Relaxed structures: BeCu2SnS4

In BeCu2SnS4, one S atom in 16 was replaced by P, Cl or As. All runs used one cell of 32 atoms, in which the atoms and the lattice relaxed.

BeCu2SnS4 (I-42m), relaxed in SG4 (VASP):
{"group": "I-42m", "cell": {"a": 5.195, "c": 10.573}, "sites": [["Be", "2a", 0, 0, 0], ["Cu", "4d", 0, 0.5, 0.25], ["S", "8i", 0.2222, 0.2222, 0.8734], ["Sn", "2b", 0, 0, 0.5]]}

BeCu2SnS4 (I-42m), relaxed in r2SCAN+D3(BJ)-ATM (our DFT code):
{"group": "I-42m", "cell": {"a": 5.214, "c": 10.649}, "sites": [["Be", "2a", 0, 0, 0], ["Cu", "4d", 0, 0.5, 0.25], ["S", "8i", 0.224, 0.224, 0.8744], ["Sn", "2b", 0, 0, 0.5]]}

BeCu2SnS4 (I-42m), relaxed in HSE06 (our DFT code):
{"group": "I-42m", "cell": {"a": 5.22, "c": 10.867}, "sites": [["Be", "2a", 0, 0, 0], ["Cu", "4d", 0, 0.5, 0.25], ["S", "8i", 0.2255, 0.2255, 0.8774], ["Sn", "2b", 0, 0, 0.5]]}

P substituting for S in BeCu2SnS4 (I-42m), 1 in 16, relaxed in r2SCAN (our DFT code):
32
Lattice="5.2068 5.2068 0 -5.2431 5.2431 0.0008 5.2241 -0.0173 10.7573" pbc="T T T"
Be 5.204 5.209 0.023
Sn 2.603 7.811 0.031
S 1.165 4.042 1.333
S -1.189 6.396 1.323
S 4.042 6.372 1.384
S 1.148 9.266 1.353
Cu 0.019 2.609 2.715
Cu -2.62 5.235 2.688
Cu 2.598 5.188 2.715
Cu -0.028 7.827 2.688
S 1.452 1.414 4.029
S -1.441 3.799 4.003
S 3.792 3.755 4.029
S 1.408 6.648 4.003
Be 2.618 2.589 5.349
Sn -0.029 5.236 5.374
Sn 5.142 5.271 5.443
Be 2.569 7.844 5.36
S 3.781 1.426 6.728
S 1.424 3.783 6.731
S 6.64 3.774 6.684
P 3.704 6.71 6.792
Cu 2.607 5.228 8.046
Cu 5.185 7.806 8.046
Cu 5.233 2.607 8.061
Cu 7.806 5.181 8.061
S 4.031 4.019 9.406
S 1.131 6.39 9.418
S 6.394 6.383 9.406
S 4.023 9.282 9.418
Be 5.211 5.202 10.74
Sn 2.589 7.825 10.749

P substituting for S in BeCu2SnS4 (I-42m), 1 in 16, relaxed in PBEsol (our DFT code):
32
Lattice="5.1762 5.1762 0 -5.2161 5.2161 0.0001 5.196 -0.0199 10.6394" pbc="T T T"
Be 5.173 5.179 0.025
Sn 2.589 7.763 0.032
S 1.148 4.028 1.335
S -1.174 6.35 1.324
S 4.031 6.322 1.39
S 1.128 9.224 1.352
Cu 0.021 2.592 2.683
Cu -2.606 5.207 2.653
Cu 2.584 5.155 2.683
Cu -0.031 7.783 2.653
S -1.443 3.767 3.938
S 1.409 6.619 3.938
S 1.453 1.412 3.971
S 3.764 3.723 3.971
Be 2.601 2.576 5.293
Sn -0.032 5.208 5.315
Be 2.55 7.802 5.288
Sn 5.107 5.245 5.39
S 6.615 3.738 6.624
S 3.748 1.428 6.672
S 1.425 3.751 6.67
P 3.665 6.687 6.738
Cu 5.204 2.589 7.969
Cu 7.763 5.149 7.969
Cu 2.58 5.19 7.978
Cu 5.162 7.772 7.978
S 4.019 4.004 9.282
S 1.109 6.345 9.294
S 6.348 6.333 9.282
S 4.007 9.243 9.294
Be 5.182 5.17 10.621
Sn 2.573 7.779 10.628

P substituting for S in BeCu2SnS4 (I-42m), 1 in 16, relaxed in SG4 (VASP):
32
Lattice="5.1609 5.1609 0 -5.2019 5.2019 -0.0006 5.182 -0.0211 10.6468" pbc="T T T"
Be 5.157 5.164 0.025
Sn 2.581 7.74 0.034
S 1.143 4.018 1.327
S -1.17 6.331 1.316
S 1.123 9.199 1.346
S 4.019 6.303 1.386
Cu 0.026 2.585 2.686
Cu 2.576 5.135 2.686
Cu -2.598 5.193 2.654
Cu -0.032 7.759 2.654
S -1.439 3.755 3.946
S 1.405 6.599 3.946
S 1.451 1.407 3.98
S 3.754 3.71 3.98
Be 2.593 2.567 5.298
Sn -0.033 5.193 5.319
Be 2.539 7.782 5.29
Sn 5.086 5.236 5.395
S 6.592 3.73 6.617
S 3.737 1.424 6.672
S 1.422 3.738 6.666
P 3.648 6.673 6.74
Cu 5.194 2.583 7.974
Cu 7.739 5.128 7.974
Cu 2.574 5.172 7.983
Cu 5.15 7.748 7.983
S 4.009 3.991 9.295
S 1.105 6.325 9.306
S 6.331 6.313 9.295
S 3.997 9.217 9.306
Be 5.168 5.154 10.626
Sn 2.566 7.756 10.633

P substituting for S in BeCu2SnS4 (I-42m), 1 in 16, relaxed in r2SCAN+D3(BJ)-ATM (our DFT code):
32
Lattice="5.185 5.185 0 -5.2233 5.2233 0.0007 5.2034 -0.0184 10.7109" pbc="T T T"
Be 5.183 5.187 0.023
Sn 2.592 7.778 0.033
S 1.158 4.027 1.327
S -1.184 6.369 1.318
S 1.14 9.23 1.347
S 4.027 6.343 1.38
Cu 0.019 2.599 2.703
Cu -2.61 5.215 2.675
Cu 2.586 5.166 2.703
Cu -0.03 7.795 2.675
S 1.448 1.409 4.011
S 3.776 3.737 4.011
S -1.438 3.782 3.984
S 1.403 6.623 3.984
Be 2.607 2.578 5.327
Be 2.557 7.813 5.335
Sn -0.03 5.215 5.351
Sn 5.119 5.251 5.419
S 3.764 1.421 6.7
S 1.42 3.765 6.703
S 6.614 3.756 6.655
P 3.685 6.685 6.765
Cu 5.212 2.596 8.025
Cu 2.594 5.205 8.015
Cu 7.774 5.158 8.025
Cu 5.165 7.776 8.015
S 4.016 4.004 9.364
S 1.123 6.363 9.375
S 6.366 6.354 9.364
S 4.007 9.247 9.375
Be 5.189 5.181 10.694
Sn 2.577 7.793 10.702

P substituting for S in BeCu2SnS4 (I-42m), 1 in 16, relaxed in HSE06 (our DFT code):
32
Lattice="5.184 5.184 0 -5.2378 5.2378 0.0005 5.2104 -0.0264 10.9266" pbc="T T T"
Be 5.184 5.184 0.021
Sn -2.643 7.827 -0.001
Sn 2.581 7.787 0.032
S 1.157 4.027 1.32
S -1.203 6.387 1.313
S 1.135 9.233 1.34
S 4.013 6.355 1.365
Cu -2.622 5.229 2.737
Cu -0.045 7.806 2.737
Cu 0.015 2.602 2.762
Cu 2.582 5.169 2.762
S 1.439 1.406 4.12
S 3.778 3.745 4.12
S -1.442 3.793 4.099
S 1.391 6.626 4.099
Be 2.606 2.578 5.429
Be 2.547 7.821 5.445
Sn -0.049 5.233 5.451
Sn 5.134 5.234 5.521
S 3.769 1.415 6.8
S 1.399 3.785 6.802
S 6.617 3.751 6.761
P 3.692 6.676 6.866
Cu 5.219 2.589 8.19
Cu 7.779 5.149 8.19
Cu 2.592 5.204 8.178
Cu 5.164 7.776 8.178
S 4.012 3.997 9.585
S 1.128 6.376 9.595
S 6.371 6.357 9.585
S 3.992 9.24 9.595
Be 5.187 5.181 10.911

Cl substituting for S in BeCu2SnS4 (I-42m), 1 in 16, relaxed in r2SCAN (our DFT code):
32
Lattice="5.2893 5.2893 0 -5.297 5.297 0.0013 5.2918 -0.0025 10.6593" pbc="T T T"
Sn 2.642 2.647 0.031
Be 5.272 5.307 0.041
Sn 2.642 7.937 0.026
S 1.158 4.131 1.315
S -1.171 6.46 1.32
S 4.106 6.473 1.38
S 1.161 9.417 1.36
Cu 0.002 2.671 2.652
Cu -2.651 5.306 2.664
Cu 2.618 5.287 2.652
Cu -0.016 7.94 2.664
S 1.565 1.581 3.911
S 3.708 3.725 3.911
S -1.472 3.829 3.984
S 1.46 6.762 3.984
Sn 5.409 5.17 5.066
Be 2.665 2.624 5.333
Sn -0.026 5.315 5.312
Be 2.606 7.972 5.32
S 1.453 3.836 6.63
Cl 3.783 6.796 6.606
S 3.83 1.46 6.678
S 6.771 3.807 6.668
Cu 5.305 2.642 7.97
Cu 7.937 5.273 7.97
Cu 2.411 5.037 8.25
Cu 5.541 8.168 8.25
S 4.133 4.088 9.311
S 6.491 6.446 9.311
S 1.145 6.501 9.353
S 4.078 9.434 9.353
Be 5.284 5.294 10.633

Cl substituting for S in BeCu2SnS4 (I-42m), 1 in 16, relaxed in PBEsol (our DFT code):
32
Lattice="5.2623 5.2623 0 -5.2665 5.2665 -0.001 5.2653 -0.003 10.5255" pbc="T T T"
Sn 2.627 2.635 0.046
Be 5.243 5.282 0.034
Sn 2.62 7.905 0.017
S 1.135 4.127 1.32
S -1.151 6.413 1.333
S 4.089 6.436 1.373
S 1.141 9.384 1.363
Cu -0.011 2.663 2.614
Cu -2.644 5.278 2.644
Cu 2.599 5.273 2.614
Cu -0.015 7.906 2.644
S 1.571 1.616 3.843
S 3.646 3.692 3.843
S -1.481 3.795 3.921
S 1.467 6.743 3.921
Sn 5.436 5.088 4.921
Sn -0.026 5.289 5.242
Be 2.644 2.618 5.299
Be 2.621 7.904 5.27
Cl 3.805 6.719 6.511
S 3.799 1.463 6.624
S 1.449 3.813 6.575
S 6.753 3.771 6.602
Cu 5.282 2.628 7.872
Cu 7.896 5.243 7.872
Cu 2.436 5.046 8.128
Cu 5.479 8.089 8.128
S 4.128 4.079 9.176
S 6.446 6.397 9.176
S 1.138 6.46 9.219
S 4.065 9.387 9.219
Be 5.255 5.269 10.502

Cl substituting for S in BeCu2SnS4 (I-42m), 1 in 16, relaxed in SG4 (VASP):
32
Lattice="5.254 5.254 0 -5.2532 5.2532 -0.0024 5.2558 -0.0019 10.5277" pbc="T T T"
Be 5.231 5.277 0.036
Sn 2.616 7.892 0.018
Sn 2.621 2.633 0.059
S 1.129 4.125 1.315
S -1.145 6.399 1.331
S 4.082 6.426 1.371
S 1.138 9.37 1.358
Cu -0.019 2.668 2.612
Cu -2.645 5.27 2.65
Cu 2.586 5.273 2.612
Cu -0.016 7.899 2.65
S 1.572 1.638 3.845
S 3.616 3.682 3.845
S -1.485 3.789 3.93
S 1.465 6.738 3.93
Sn 5.474 5.034 4.85
Sn -0.029 5.283 5.236
Be 2.639 2.615 5.313
Be 2.638 7.869 5.284
Cl 3.833 6.675 6.471
S 3.791 1.463 6.625
S 1.442 3.812 6.567
S 6.749 3.759 6.594
Cu 5.279 2.625 7.871
Cu 7.883 5.228 7.871
Cu 2.415 5.016 8.149
Cu 5.492 8.093 8.149
S 4.125 4.068 9.186
S 6.44 6.383 9.186
S 1.138 6.452 9.233
S 4.056 9.37 9.233
Be 5.245 5.263 10.502

Cl substituting for S in BeCu2SnS4 (I-42m), 1 in 16, relaxed in r2SCAN+D3(BJ)-ATM (our DFT code):
32
Lattice="5.2345 5.2345 0 -5.2919 5.2919 0.0327 5.2301 0.0044 10.6032" pbc="T T T"
Sn 2.622 2.612 0.033
Be 5.215 5.254 0.042
Sn 2.59 7.879 0.02
S 1.147 4.088 1.309
S -1.183 6.418 1.321
S 4.032 6.437 1.365
S 1.139 9.33 1.353
Cu 0.006 2.638 2.664
Cu 2.597 5.229 2.664
Cu -2.629 5.25 2.665
Cu -0.016 7.864 2.665
S 1.53 1.473 3.877
S 3.761 3.704 3.877
S -1.464 3.797 3.995
S 1.438 6.698 3.995
Be 2.645 2.59 5.222
Sn 5.206 5.263 5.232
Sn -0.057 5.291 5.312
Be 2.499 7.97 5.343
S 3.794 1.441 6.617
S 1.429 3.806 6.571
S 6.67 3.799 6.627
Cl 3.553 6.916 6.79
Cu 5.227 2.629 7.928
Cu 7.84 5.242 7.928
Cu 2.345 5.059 8.182
Cu 5.41 8.124 8.182
S 4.046 4.065 9.254
S 6.404 6.423 9.254
S 1.074 6.488 9.337
S 3.981 9.395 9.337
Be 5.208 5.261 10.579

Cl substituting for S in BeCu2SnS4 (I-42m), 1 in 16, relaxed in HSE06 (our DFT code):
32
Lattice="5.2423 5.2423 0 -5.2996 5.2996 0.0252 5.2455 -0.0032 10.8359" pbc="T T T"
Sn 2.625 2.617 0.028
Be 5.23 5.254 0.044
Sn 2.604 7.88 0.033
S 1.157 4.085 1.299
S -1.199 6.441 1.302
S 1.155 9.329 1.346
S 4.039 6.445 1.367
Cu 0.008 2.651 2.723
Cu 2.592 5.235 2.723
Cu -2.631 5.27 2.717
Cu -0.028 7.874 2.717
S 1.531 1.483 3.993
S 3.759 3.711 3.993
S -1.462 3.819 4.109
S 1.424 6.705 4.109
Be 2.651 2.591 5.343
Sn 5.242 5.242 5.324
Sn -0.053 5.296 5.422
Be 2.506 7.978 5.452
S 3.813 1.43 6.728
S 1.422 3.82 6.69
S 6.687 3.798 6.752
Cl 3.579 6.906 6.858
Cu 5.241 2.625 8.103
Cu 7.86 5.243 8.103
Cu 2.351 5.056 8.351
Cu 5.428 8.133 8.351
S 4.043 4.051 9.497
S 6.433 6.441 9.497
S 1.092 6.498 9.568
S 3.987 9.393 9.568
Be 5.222 5.263 10.807

As substituting for S in BeCu2SnS4 (I-42m), 1 in 16, relaxed in r2SCAN (our DFT code):
32
Lattice="5.2143 5.2143 0 -5.2649 5.2649 -0.0017 5.2413 -0.027 10.7796" pbc="T T T"
Be 5.206 5.222 0.038
Sn 2.61 7.819 0.047
S 1.164 4.05 1.329
S -1.201 6.415 1.307
S 1.142 9.287 1.347
S 4.049 6.38 1.404
Cu 0.023 2.618 2.724
Cu 2.596 5.192 2.724
Cu -2.63 5.255 2.674
Cu -0.041 7.844 2.674
S 1.463 1.411 4.022
S -1.45 3.82 3.992
S 3.803 3.751 4.022
S 1.394 6.664 3.992
Be 2.632 2.583 5.342
Be 2.533 7.896 5.325
Sn -0.04 5.255 5.375
Sn 5.16 5.268 5.433
S 3.791 1.424 6.733
S 1.426 3.788 6.716
S 6.654 3.774 6.685
As 3.688 6.741 6.855
Cu 5.247 2.604 8.069
Cu 2.537 5.151 8.137
Cu 7.825 5.182 8.069
Cu 5.278 7.892 8.137
S 4.044 4.006 9.431
S 1.11 6.408 9.445
S 6.422 6.385 9.431
S 4.021 9.319 9.445
Be 5.224 5.205 10.757
Sn 2.587 7.841 10.766

As substituting for S in BeCu2SnS4 (I-42m), 1 in 16, relaxed in PBEsol (our DFT code):
32
Lattice="5.1816 5.1816 0 -5.2369 5.2369 -0.0021 5.2114 -0.0298 10.6653" pbc="T T T"
Be 5.172 5.191 0.038
Sn 2.595 7.768 0.05
S 1.146 4.036 1.334
S -1.185 6.366 1.309
S 1.12 9.243 1.345
S 4.037 6.327 1.412
Cu -2.616 5.224 2.639
Cu -0.042 7.798 2.639
Cu 0.024 2.601 2.693
Cu 2.581 5.157 2.693
S -1.451 3.787 3.928
S 1.394 6.632 3.928
S 1.465 1.408 3.963
S 3.773 3.717 3.963
Be 2.613 2.568 5.288
Sn -0.045 5.227 5.319
Be 2.511 7.853 5.255
Sn 5.122 5.241 5.377
S 6.623 3.74 6.625
S 3.755 1.426 6.682
S 1.426 3.755 6.655
As 3.648 6.715 6.805
Cu 5.216 2.586 7.979
Cu 7.777 5.147 7.979
Cu 2.51 5.109 8.072
Cu 5.254 7.853 8.072
S 4.031 3.989 9.311
S 6.374 6.333 9.311
S 1.088 6.365 9.325
S 3.998 9.275 9.325
Be 5.193 5.17 10.642
Sn 2.57 7.793 10.654

As substituting for S in BeCu2SnS4 (I-42m), 1 in 16, relaxed in SG4 (VASP):
32
Lattice="5.1662 5.1662 0 -5.2242 5.2242 -0.0027 5.1979 -0.0317 10.6667" pbc="T T T"
Be 5.156 5.177 0.043
Sn 2.587 7.746 0.051
S 1.141 4.025 1.321
S -1.182 6.348 1.298
S 1.114 9.218 1.338
S 4.024 6.308 1.41
Cu -2.608 5.211 2.639
Cu -0.044 7.774 2.639
Cu 0.031 2.594 2.695
Cu 2.572 5.135 2.695
S -1.446 3.775 3.933
S 1.391 6.612 3.933
S 1.463 1.401 3.97
S 3.765 3.704 3.97
Be 2.607 2.559 5.287
Sn -0.048 5.214 5.318
Be 2.501 7.831 5.253
Sn 5.099 5.233 5.384
S 1.423 3.744 6.641
S 6.604 3.729 6.614
S 3.744 1.422 6.677
As 3.627 6.705 6.816
Cu 5.207 2.578 7.978
Cu 7.754 5.125 7.978
Cu 2.493 5.087 8.078
Cu 5.246 7.84 8.078
S 4.02 3.975 9.317
S 1.077 6.344 9.332
S 6.358 6.312 9.317
S 3.989 9.255 9.332
Be 5.178 5.154 10.639
Sn 2.562 7.77 10.649

As substituting for S in BeCu2SnS4 (I-42m), 1 in 16, relaxed in r2SCAN+D3(BJ)-ATM (our DFT code):
32
Lattice="5.1917 5.1917 0 -5.2437 5.2437 -0.0016 5.2193 -0.0276 10.7316" pbc="T T T"
Be 5.183 5.2 0.039
Sn 2.599 7.785 0.049
S 1.157 4.035 1.324
S -1.195 6.386 1.301
S 1.134 9.25 1.341
S 4.033 6.35 1.401
Cu 0.023 2.608 2.712
Cu -2.62 5.233 2.661
Cu 2.584 5.168 2.712
Cu -0.042 7.811 2.661
S 1.459 1.406 4.002
S 3.786 3.733 4.002
S -1.446 3.802 3.973
S 1.389 6.637 3.973
Be 2.62 2.572 5.319
Be 2.521 7.862 5.301
Sn -0.041 5.233 5.351
Sn 5.135 5.248 5.409
S 3.773 1.419 6.705
S 1.421 3.77 6.684
S 6.626 3.757 6.655
As 3.668 6.715 6.827
Cu 5.225 2.592 8.032
Cu 7.791 5.158 8.032
Cu 2.523 5.127 8.104
Cu 5.257 7.861 8.104
S 4.028 3.99 9.388
S 1.102 6.38 9.402
S 6.393 6.355 9.388
S 4.004 9.282 9.402
Be 5.201 5.182 10.708
Sn 2.575 7.808 10.718

As substituting for S in BeCu2SnS4 (I-42m), 1 in 16, relaxed in HSE06 (our DFT code):
32
Lattice="5.1889 5.1889 0 -5.2623 5.2623 -0.0023 5.2279 -0.039 10.9483" pbc="T T T"
Be 5.185 5.193 0.038
Sn 2.585 7.792 0.049
S 1.156 4.033 1.314
S -1.218 6.406 1.296
S 1.126 9.251 1.334
S 4.018 6.36 1.386
Cu -2.635 5.251 2.723
Cu -0.062 7.823 2.723
Cu 0.019 2.612 2.768
Cu 2.577 5.17 2.768
S 1.448 1.401 4.113
S 3.787 3.741 4.113
S -1.451 3.813 4.088
S 1.376 6.64 4.088
Be 2.619 2.57 5.418
Sn -0.064 5.253 5.448
Be 2.507 7.871 5.413
Sn 5.149 5.229 5.515
S 3.779 1.41 6.802
S 6.629 3.749 6.76
S 1.398 3.791 6.78
As 3.671 6.707 6.935
Cu 5.23 2.583 8.197
Cu 7.795 5.148 8.197
Cu 2.51 5.117 8.27
Cu 5.261 7.868 8.27
S 4.022 3.981 9.611
S 1.102 6.392 9.621
S 6.397 6.356 9.611
S 3.986 9.275 9.621
Be 5.198 5.18 10.927
Sn 2.563 7.814 10.94
